Relaxed surfaces of LiSi3GeAs4 (P2/m)

Miller indices refer to the conventional cell with roughly a = 14.1 Å, b = 3.7 Å, c = 8.0 Å, beta = 98.0°. A slab's termination, or an adsorbate's site, needn't be the most stable one. Unless it was free, the lattice is the bulk crystal's, which may come from another functional.

A (10-1) slab (16 As, 4 Ge, 4 Li and 12 Si atoms), relaxed in r2SCAN+rVV10:
36
Lattice="3.6805 0 0 0 15.4448 0 0 0 26.2006" pbc="T T F"
As 1.84 8.175 6.905
As 0 11.58 7.05
As 1.84 14.717 7.547
Li 1.84 3.77 7.684
Si 0 9.336 7.833
Si 1.84 12.441 8.286
Ge 1.84 6.212 8.513
Si 0 0.066 8.812
As 0 2.401 8.882
Si 0 8.975 10.112
As 0 6.642 10.151
Ge 1.84 2.9 10.524
Si 1.84 12.039 10.601
Si 0 15.088 11.078
As 1.84 9.792 11.363
Li 1.84 5.346 11.594
As 0 12.874 11.865
As 1.84 0.813 11.987
As 1.84 5.127 14.214
As 0 8.51 14.335
Li 1.84 0.594 14.607
As 1.84 11.593 14.838
Si 0 6.296 15.123
Si 1.84 9.345 15.599
Ge 1.84 3.039 15.676
As 0 14.742 16.05
Si 0 12.41 16.089
As 0 3.539 17.319
Si 0 5.873 17.389
Ge 1.84 15.173 17.687
Si 1.84 8.943 17.914
Si 0 12.049 18.368
Li 1.84 2.17 18.517
As 1.84 6.668 18.654
As 0 9.805 19.15
As 1.84 13.21 19.296

A (001) slab (16 As, 4 Ge, 4 Li and 12 Si atoms), relaxed in r2SCAN+rVV10:
36
Lattice="3.6805 0 0 0 14.2504 0 0 0 28.8726" pbc="T T F"
As 0 5.305 6.857
As 1.84 1.988 7.555
Ge 1.84 6.464 8.009
Si 0 3.367 8.153
Li 1.84 8.889 8.642
As 0 13.331 8.813
Si 1.84 0.484 9.39
Si 0 4.182 10.318
As 1.84 5.651 10.465
As 1.84 10.44 10.606
Si 0 11.91 10.692
Si 1.84 1.332 11.583
As 0 2.718 12.175
Li 1.84 6.753 12.836
Si 0 12.724 12.848
Ge 1.84 9.451 12.979
As 1.84 14.087 13.443
As 0 10.737 14.085
As 0 6.348 14.788
As 1.84 2.998 15.43
Ge 1.84 7.634 15.893
Si 0 4.362 16.024
Li 1.84 10.333 16.036
As 0 0.117 16.698
Si 1.84 1.504 17.29
Si 0 5.176 18.181
As 1.84 6.646 18.266
As 1.84 11.435 18.408
Si 0 12.903 18.555
Si 1.84 2.351 19.483
As 0 3.754 20.06
Li 1.84 8.197 20.23
Si 0 13.718 20.719
Ge 1.84 10.622 20.864
As 1.84 0.848 21.317
As 0 11.78 22.016

A (210) slab (32 As, 8 Ge, 8 Li and 24 Si atoms), relaxed in r2SCAN+rVV10 with the first 22 atoms held:
72
Lattice="7.8996 0 0 -1.7048 15.9484 0 0 0 26.8906" pbc="T T F"
As 0.204 9.442 11.079
As 6.8 5.806 11.262
As 5.589 15.898 12.364
As 4.286 12.263 12.547
Li 4.792 0.647 12.727
As 3.271 4.836 12.831
As 3.44 8.706 12.771
Ge 1.64 1.06 12.942
Si 0.264 13.276 13.074
Si -0.568 9.748 13.313
Si 5.927 13.769 13.331
Si 6.462 6.236 13.56
Si 5.058 10.258 13.578
Si 4.226 6.729 13.817
Ge 4.555 2.997 13.949
As 1.05 11.299 14.12
As 1.219 15.17 14.059
Li 1.402 3.41 14.164
As 0.204 7.743 14.344
As 6.8 4.108 14.527
As 5.589 14.199 15.629
As 4.286 10.564 15.812
Si 3.6 9.521 6.82
As 1.083 1.343 7.307
Ge 4.368 7.1 7.252
Si 6.426 13.523 7.452
As 0.414 15.028 7.503
Si 5.708 9.749 7.693
As -0.423 11.388 7.677
As 6.813 7.7 8.017
Li 1.524 8.559 8.353
As 4.561 13.891 8.988
As 7.299 1.546 9.094
As 3.852 10.28 9.289
Ge 1.643 2.616 9.432
Li 4.81 2.359 9.488
As 3.239 6.61 9.486
Si 0.288 14.976 9.849
Si -0.54 11.482 10.051
Si 5.951 15.435 10.116
Si 6.484 7.914 10.316
Si 5.119 12.025 10.335
Ge 4.553 4.749 10.631
Si 4.26 8.365 10.603
Li 1.382 5.056 10.684
As 2.952 0.936 10.782
As 1.124 12.996 10.845
As 3.366 7.009 16.045
As 3.243 3.121 16.109
Li 3.108 14.95 16.206
Si 0.23 11.64 16.288
Ge -0.063 15.256 16.26
Si -0.629 7.981 16.556
Si 5.905 12.092 16.575
Si 6.438 4.57 16.774
Si 5.03 8.523 16.839
Si 4.202 5.029 17.042
Li 1.384 1.697 17.402
As 1.251 13.396 17.404
Ge 4.552 1.441 17.458
As 0.638 9.726 17.602
As 6.796 2.511 17.796
As -0.071 6.115 17.903
Li 2.966 11.446 18.537
As 5.576 12.305 18.874
As 4.913 8.618 19.214
Si 6.682 10.257 19.198
As 4.076 4.977 19.387
Si 5.963 6.483 19.439
As 5.112 2.714 19.583
Ge 0.122 12.906 19.639
Si 0.89 10.485 20.07

A (012) slab (32 As, 8 Ge, 8 Li and 24 Si atoms), relaxed in r2SCAN+rVV10:
72
Lattice="10.7976 0 0 -1.2473 14.1957 0 0 0 24.8432" pbc="T T F"
As 4.402 3.808 7.033
As 2.455 0.605 7.362
Si 6.37 2.767 7.678
As 7.889 4.412 7.772
Si 3.318 13.661 7.834
As -0.628 11.764 7.887
Si 1.508 10.466 8.008
Li 10.326 4.729 8.417
Si 3.175 2.484 8.575
Ge 5.688 5.244 8.705
Li 5.758 7.918 8.847
As 8.235 8.684 8.766
As 6.361 0.733 8.882
Ge -0.611 7.313 8.951
Si 0.069 13.653 9.107
As 3.158 11.789 9.297
As 1.62 3.889 9.634
Si 9.008 10.71 9.632
As 10.218 0.728 9.803
As 1.185 8.777 9.807
Si 4.73 1.903 10.174
As 7.098 11.894 10.367
Li 7.977 4.571 10.516
Si 1.672 13.008 10.663
As 5.409 4.013 10.938
Ge 8.089 7.254 10.993
Si 0.589 2.337 11.081
Si -0.259 9.985 11.196
Ge 3.168 5.095 11.286
Li 3.045 7.762 11.3
As 5.819 8.348 11.418
Si 8.248 13.557 11.623
As 4.054 0.497 11.946
As 9.828 3.744 12.157
Si 6.418 10.504 12.165
As 7.635 0.621 12.407
As 0.928 11.59 12.436
Si 2.145 1.708 12.678
As 9.533 8.468 12.686
As 4.509 11.715 12.897
Si -0.931 12.85 13.22
As 2.745 3.864 13.425
Li 5.519 4.449 13.543
Si 8.823 2.227 13.647
Ge 5.395 7.117 13.557
Si 7.974 9.874 13.762
Ge 0.475 4.958 13.85
As 3.154 8.199 13.905
Si 5.644 13.399 14.18
Li 0.586 7.64 14.327
As 1.466 0.317 14.477
Si 3.833 10.308 14.669
As 7.378 3.434 15.036
As 9.143 11.484 15.04
Si 10.353 1.501 15.211
As 6.943 8.322 15.209
As 5.406 0.422 15.546
Si 7.247 12.755 15.737
Ge 9.175 4.899 15.892
Li 2.806 4.294 15.996
As 2.202 11.479 15.961
As 0.328 3.528 16.077
Ge 2.875 6.967 16.138
Si 5.389 9.727 16.268
Li 9.035 7.483 16.426
Si 7.055 1.746 16.835
As 9.191 0.448 16.956
Si 3.998 12.747 17.009
As 0.674 7.8 17.071
Si 2.193 9.444 17.166
As 6.109 11.607 17.481
As 4.161 8.403 17.81

A (012) slab (48 As, 12 Ge, 12 Li and 36 Si atoms), relaxed in r2SCAN+rVV10:
108
Lattice="10.7976 0 0 -1.2473 14.1957 0 0 0 30.2105" pbc="T T F"
As 4.393 3.842 7.031
As 2.419 0.648 7.35
Si 6.362 2.778 7.646
As 7.908 4.396 7.779
Si 3.296 13.684 7.759
As -0.679 11.789 7.872
Si 1.457 10.487 7.967
Li 10.36 4.738 8.36
Si 3.155 2.517 8.574
Ge 5.717 5.253 8.707
As 8.2 8.684 8.739
As 6.349 0.734 8.824
Li 5.72 7.919 8.838
Ge -0.639 7.319 8.911
Si 0.03 13.682 9.085
As 3.135 11.802 9.218
Si 8.964 10.715 9.613
As 1.616 3.921 9.679
As 10.193 0.768 9.824
As 1.168 8.776 9.761
Si 4.736 1.906 10.134
As 7.054 11.891 10.383
Li 8.041 4.511 10.565
Si 1.657 13.004 10.596
As 5.443 4.007 10.907
Ge 8.058 7.237 10.956
Si 0.595 2.347 11.125
Si -0.279 9.981 11.148
Ge 3.21 5.081 11.337
Li 3.01 7.769 11.366
As 5.788 8.33 11.414
Si 8.246 13.543 11.617
As 4.084 0.452 11.872
Si 6.426 10.462 12.177
As 9.878 3.711 12.335
As 0.945 11.574 12.37
As 7.674 0.564 12.558
Si 2.212 1.685 12.642
As 9.543 8.43 12.625
As 4.568 11.642 13.078
Si -0.91 12.841 13.16
As 2.865 3.787 13.448
Li 5.486 4.453 13.513
Ge 5.392 7.095 13.564
Si 7.996 9.812 13.734
Si 8.868 2.168 13.807
Ge 0.67 4.856 13.999
Li 0.6 7.494 14.147
As 3.192 8.193 14.056
Si 5.732 13.317 14.328
As 1.498 0.298 14.423
Si 3.874 10.268 14.883
As 7.362 3.509 15.024
As 9.192 11.435 14.954
As 6.981 8.261 15.186
As 5.151 0.335 15.257
Si 10.469 1.503 15.327
As 2.047 11.473 15.788
Si 7.363 12.649 15.882
Li 2.945 4.277 16.063
As 0.353 3.578 16.155
Ge 2.875 6.915 16.211
Si 5.474 9.603 16.404
Si 6.347 1.959 16.477
Ge 8.951 4.676 16.647
Li 8.856 7.318 16.698
As 0.68 7.983 16.762
As 9.774 0.128 17.133
Si 3.208 13.126 17.051
As 4.799 3.34 17.585
Si 1.333 10.086 17.569
As 6.669 11.207 17.652
As 2.6 0.197 17.841
As 4.464 8.059 17.875
Si 7.916 1.308 18.034
As -0.539 11.319 18.338
Si 4.849 12.423 18.593
As 8.555 3.441 18.796
Li 0.536 4.001 18.844
Ge 0.335 6.69 18.873
Si 3.824 1.789 19.063
Si 2.95 9.423 19.086
Ge 6.285 4.534 19.254
As 8.9 7.763 19.303
Li 6.302 7.259 19.646
Si 0.641 12.963 19.614
As 6.041 14.076 19.828
Si 9.607 9.865 20.077
As 2.377 2.994 20.45
As 4.15 11.002 20.386
As 1.93 7.849 20.532
Si 5.379 1.056 20.598
As -0.838 14.164 20.993
Si 2.268 12.284 21.125
Ge 4.184 4.452 21.3
Li 8.623 3.852 21.372
As 7.994 11.036 21.386
As 6.142 3.087 21.472
Ge 8.626 6.518 21.503
Si 0.39 9.253 21.637
Li 3.982 7.033 21.85
Si 2.088 1.284 22.243
As 2.977 14.178 22.339
As 6.434 7.375 22.431
Si -0.998 12.282 22.451
Si 7.98 8.992 22.564
As 1.126 11.123 22.86
As 9.95 7.928 23.179

A (011) slab (32 As, 8 Ge, 8 Li and 24 Si atoms), relaxed in r2SCAN+rVV10:
72
Lattice="8.7149 0 0 -1.5453 14.1663 0 0 0 27.279" pbc="T T F"
Si 7.922 2.456 6.865
As 4.817 12.674 7.344
As 7.216 12.033 7.465
Li 5.014 5.377 7.963
Si 1.092 2.895 8.21
As 2.508 4.72 8.211
Ge 5.21 8.228 8.248
Si 7.097 0.626 8.307
As 7.423 4.311 8.508
As 3.18 9.419 8.687
As 7.159 9.806 8.663
Si 4.092 11.495 9.33
Si -1.367 13.742 9.304
Li 0.675 8.523 9.45
Ge 0.672 5.738 9.5
As 5.341 1.531 9.607
As 1.732 1.336 9.897
Si 6.869 3.1 10.444
Si 5.98 10.768 10.453
As 2.409 12.534 10.633
Li 3.416 5.061 10.76
Ge 3.601 7.928 10.842
As -1.308 12.433 11.258
Si 0.192 2.461 11.363
Si 5.348 0.098 11.481
As 1.02 4.609 11.816
As 5.793 4.522 11.982
As 1.553 8.961 12.009
As 5.501 9.131 12.054
Si 2.358 11.098 12.542
Si 5.829 13.647 12.518
As 3.88 1.292 12.9
Ge 7.811 5.699 13.024
Li 7.769 8.338 13.016
As 0.098 1.176 13.352
Si 4.338 10.512 13.578
Si 5.329 2.976 13.701
As 0.854 12.312 13.927
Li 1.898 5.15 14.263
Ge 1.856 7.789 14.255
As 5.786 12.196 14.379
Si 7.309 2.391 14.737
Si 2.293 14.007 14.761
As 4.166 4.357 15.225
As 8.114 4.527 15.27
As 3.874 8.966 15.297
As -0.068 8.879 15.463
Si 4.319 13.39 15.798
Si 0.76 11.027 15.916
As 2.26 1.055 16.021
Ge 6.066 5.56 16.437
Li 6.251 8.427 16.519
As 7.258 0.954 16.646
Si 3.687 2.72 16.826
Si 2.798 10.388 16.835
As -0.78 12.152 17.382
As 4.326 11.957 17.672
Li 0.277 4.965 17.829
Ge 0.28 7.75 17.779
Si 5.575 1.994 17.949
Si 0.774 13.913 17.975
As 2.508 3.682 18.616
As 6.487 4.069 18.592
As 2.244 9.177 18.771
Ge 4.457 5.26 19.031
Si 2.57 12.862 18.972
As 7.159 8.768 19.068
Si -0.14 10.593 19.069
Li 4.653 8.111 19.316
As 2.451 1.455 19.814
As 4.85 0.814 19.935
Si 1.745 11.032 20.414

A (011) slab (48 As, 12 Ge, 12 Li and 36 Si atoms), relaxed in r2SCAN+rVV10:
108
Lattice="8.7149 0 0 -1.5453 14.1663 0 0 0 33.9428" pbc="T T F"
Si 7.905 2.425 6.879
As 4.797 12.667 7.379
As 7.193 12.012 7.487
Li 5.035 5.354 7.905
As 2.527 4.684 8.124
Si 1.108 2.863 8.178
Si 7.09 0.611 8.343
Ge 5.185 8.222 8.268
As 7.432 4.301 8.504
As 3.167 9.426 8.719
As 7.141 9.789 8.687
Si -1.366 13.719 9.322
Si 4.081 11.496 9.37
Ge 0.713 5.71 9.454
Li 0.675 8.498 9.453
As 5.348 1.535 9.65
As 1.76 1.302 9.86
Si 6.895 3.102 10.452
Si 5.974 10.757 10.479
Li 3.463 5.036 10.68
As 2.408 12.559 10.67
Ge 3.59 7.932 10.874
Si 0.236 2.444 11.33
As -1.305 12.411 11.284
Si 5.351 0.111 11.534
As 1.085 4.59 11.745
As 5.826 4.538 11.984
As 1.556 8.995 12.023
As 5.49 9.136 12.095
Si 5.85 13.649 12.543
Si 2.353 11.134 12.58
As 3.875 1.318 12.946
Ge 7.9 5.683 12.964
Li 7.787 8.306 12.952
As 0.163 1.159 13.322
Si 4.335 10.543 13.605
Si 5.359 2.991 13.715
As 0.856 12.321 14.019
Li 2.015 5.113 14.22
Ge 1.88 7.784 14.24
As 5.782 12.218 14.426
Si 7.373 2.39 14.661
Si 2.274 14.06 14.84
As -0.467 4.496 15.161
As 4.268 4.338 15.316
As 3.853 9.016 15.322
As -0.091 8.841 15.42
Si 4.307 13.447 15.815
Si 0.758 10.955 15.955
As 2.321 1.114 16.224
Ge 6.287 5.544 16.347
Li 6.134 8.189 16.295
As 7.307 1.006 16.592
Si 2.761 10.367 16.92
Si 3.797 2.782 17.023
As -0.748 12.143 17.351
Li 0.424 4.96 17.648
Ge 0.271 7.605 17.596
As 4.237 12.035 17.719
Si 5.8 2.194 17.988
Si 0.706 13.869 18.127
As 6.65 4.308 18.522
As 2.705 4.133 18.621
As 2.29 8.81 18.627
As 7.026 8.653 18.782
Si 2.738 13.255 19.103
Si -0.815 10.759 19.282
As 0.776 0.931 19.517
Ge 4.678 5.365 19.703
Li 4.543 8.036 19.723
As 5.702 0.828 19.924
Si 1.2 10.158 20.228
Si 2.223 2.606 20.338
As 6.395 11.99 20.621
Li 7.486 4.843 20.991
Ge 7.373 7.466 20.979
As 2.683 11.831 20.997
Si 4.205 2.015 21.362
Si -0.837 13.667 21.4
As 1.068 4.013 21.848
As 5.002 4.154 21.92
As 0.733 8.611 21.959
As 5.473 8.559 22.198
Si 1.208 13.038 22.409
Si 6.322 10.705 22.612
As 7.863 0.738 22.659
Ge 2.968 5.217 23.069
As 4.15 0.59 23.272
Li 3.095 8.113 23.263
Si 0.585 2.392 23.463
Si -0.337 10.047 23.491
As 4.798 11.847 24.082
As 1.21 11.614 24.293
Li 5.883 4.651 24.489
Ge 5.845 7.439 24.489
Si 2.477 1.653 24.573
Si 6.379 13.596 24.62
As 3.392 3.723 25.224
As 8.132 3.36 25.256
As -0.874 8.848 25.439
Si -0.532 12.538 25.6
Ge 1.373 4.927 25.675
As 4.031 8.465 25.819
Si 5.45 10.286 25.765
Li 1.523 7.795 26.038
As 8.08 1.137 26.456
As 1.762 0.482 26.564
Si 7.369 10.724 27.064

A (10-2) slab (24 As, 6 Ge, 6 Li and 18 Si atoms), relaxed in r2SCAN+rVV10:
54
Lattice="3.6805 0 0 0 28.65 0 0 0 26.8463" pbc="T T F"
As 1.84 15.384 6.895
As 0 18.744 6.892
As 0 12.273 7.406
Si 0 16.59 7.781
Ge 1.84 19.685 8.212
As 1.84 8.987 8.306
Si 1.84 13.479 8.312
Si 0 10.381 8.827
Li 1.84 5.119 9.902
Si 0 16.913 10.077
Li 1.84 21.058 10.255
Ge 1.84 7.626 10.444
Si 1.84 13.825 10.634
As 1.84 18.314 10.551
As 1.84 0.692 10.969
Si 0 10.742 11.107
As 0 26.195 11.241
As 0 4.058 11.394
As 0 15.046 11.541
As 0 8.524 11.867
Si 0 1.798 11.981
As 1.84 11.902 12.049
As 1.84 22.863 12.043
Si 1.84 27.329 12.248
Si 0 24.231 12.561
Ge 1.84 4.996 12.838
Li 1.84 18.475 13.215
Li 1.84 7.699 13.631
Ge 1.84 21.178 14.009
Si 0 1.943 14.286
Si 1.84 27.495 14.598
As 1.84 3.311 14.803
As 1.84 14.272 14.798
Si 0 24.376 14.866
As 0 17.65 14.98
As 0 11.128 15.305
As 0 22.116 15.452
As 0 28.629 15.605
Si 0 15.432 15.74
As 1.84 25.482 15.877
Si 1.84 12.349 16.212
As 1.84 7.86 16.296
Ge 1.84 18.549 16.403
Li 1.84 5.116 16.592
Si 0 9.261 16.769
Li 1.84 21.055 16.945
Si 0 15.793 18.019
Si 1.84 12.695 18.534
As 1.84 17.187 18.541
Ge 1.84 6.489 18.634
Si 0 9.584 19.065
As 0 13.901 19.441
As 0 7.43 19.954
As 1.84 10.79 19.952

A (111) slab (64 As, 16 Ge, 16 Li and 48 Si atoms), relaxed in r2SCAN+rVV10 with the first 52 atoms held:
144
Lattice="14.718 0 0 -0.0107 17.4298 0 0 0 26.888" pbc="T T F"
Si 8.765 4.417 11.302
Si 8.759 13.132 11.302
As 2.499 0.46 11.421
Ge 5.936 6.921 11.388
As 2.494 9.175 11.421
Ge 5.93 15.636 11.388
As 2.316 4.436 11.554
As 2.311 13.151 11.554
As 13.706 6.393 11.763
As 13.701 15.108 11.763
As 13.503 1.388 12.017
As 13.497 10.103 12.017
As 10.411 7.935 12.182
As 10.406 16.65 12.182
As 10.207 2.93 12.436
As 10.202 11.645 12.436
As 6.879 4.886 12.645
As 6.874 13.601 12.645
As 6.702 0.148 12.778
Ge 3.26 2.402 12.81
As 6.696 8.863 12.778
Ge 3.255 11.117 12.81
Si 0.431 4.906 12.897
Si 0.425 13.621 12.897
Si 11.905 6.469 13.321
Si 11.899 15.184 13.321
Li 5.834 2.618 13.444
Li 5.828 11.333 13.444
Si 14.355 2.878 13.652
Si 14.35 11.593 13.652
Si 8.638 7.999 13.754
Si 8.633 16.714 13.754
Li 2.442 8.258 13.962
Li 2.436 16.973 13.962
Si 11.089 4.408 14.085
Si 11.083 13.123 14.085
Si 7.844 5.971 14.509
Si 7.839 14.686 14.509
As 1.579 2.014 14.628
Ge 5.015 8.475 14.595
As 1.574 10.729 14.628
Ge 5.01 17.19 14.595
As 1.396 5.99 14.761
As 1.391 14.705 14.761
As 12.786 7.947 14.97
As 12.781 16.662 14.97
As 12.582 2.942 15.224
As 12.577 11.657 15.224
As 9.496 0.774 15.389
As 9.491 9.489 15.389
As 9.287 4.484 15.643
As 9.282 13.199 15.643
Si 9.702 14.162 6.769
Si 13.364 2.149 7.582
Si 13.477 11.018 7.638
Li 4.526 5.207 7.724
Li 4.726 14.049 7.692
Si 9.568 2.347 7.757
Si 2.179 0.596 7.899
Si 9.557 4.648 7.894
Si 2.161 9.308 7.906
Ge 7.436 14.142 7.918
As 3.891 16.592 7.948
Ge 7.259 5.418 7.971
As 3.837 7.823 7.954
Li 9.85 17.003 8.033
As 3.069 2.743 8.239
As 3.096 11.436 8.225
Si 10.015 12.44 8.304
As 14.337 4.355 8.367
As 14.445 13.19 8.381
As 14.648 0.199 8.478
As 14.604 8.975 8.47
As 11.4 10.554 8.789
As 11.15 6.133 8.89
As 11.083 14.649 8.947
As 11.487 1.53 9.022
As 7.907 3.345 9.394
As 7.957 12.095 9.382
As 7.655 16.061 9.523
As 7.627 7.323 9.56
Ge 4.262 0.976 9.685
Si 1.289 3.372 9.708
Ge 4.268 9.643 9.681
Si 1.335 12.084 9.706
Si 12.805 4.86 10.102
Si 12.895 13.562 10.127
Li 6.903 1.061 10.212
Li 6.968 9.797 10.172
Si 0.561 1.329 10.456
Si 0.559 10.061 10.468
Si 9.538 6.462 10.578
Li 3.322 6.78 10.606
Si 9.499 15.171 10.616
Li 3.3 15.493 10.552
Si 11.993 2.838 10.893
Si 12.004 11.547 10.862
As 5.967 6.432 15.84
As 5.887 15.045 15.768
As 5.83 10.497 15.946
As 5.723 1.724 16.022
Ge 2.289 4 16.027
Ge 2.286 12.675 16.039
Si 14.248 6.464 16.098
Si 14.227 15.166 16.074
Si 10.997 8.028 16.518
Si 10.969 16.716 16.516
Li 4.842 4.228 16.589
Si 13.407 4.452 16.845
Si 13.369 13.184 16.838
Si 7.66 0.776 16.88
Li 4.779 12.829 16.851
Si 7.733 9.572 16.96
Si 10.181 5.991 17.258
Si 10.226 14.65 17.254
Li 1.482 1.027 17.434
Si 6.867 16.152 17.574
Si 6.823 7.587 17.713
As 0.54 3.45 17.85
As 0.538 12.239 17.835
Ge 4.258 1.312 18.037
As 0.273 16.142 18.044
As 0.425 7.358 18.08
Ge 4.829 10.177 18.178
Li 1.711 9.921 18.374
Ge 1.927 5.341 18.536
As 11.732 0.288 18.563
As 11.847 4.903 18.56
As 11.922 8.958 18.558
As 11.866 13.637 18.588
As 8.699 10.764 18.727
As 8.552 15.114 18.914
As 8.161 1.784 18.975
As 8.606 6.592 18.972
Si 9.65 8.756 19.036
Ge 1.468 14.153 19.003
As 5.084 16.577 19.003
Si 9.492 17.273 19.029
As 5.007 8.063 19.121
As 3.658 11.895 19.16
Si 13.044 6.933 19.258
Si 12.962 15.733 19.455
Li 4.01 14.291 19.899
As 5.92 1.258 19.964
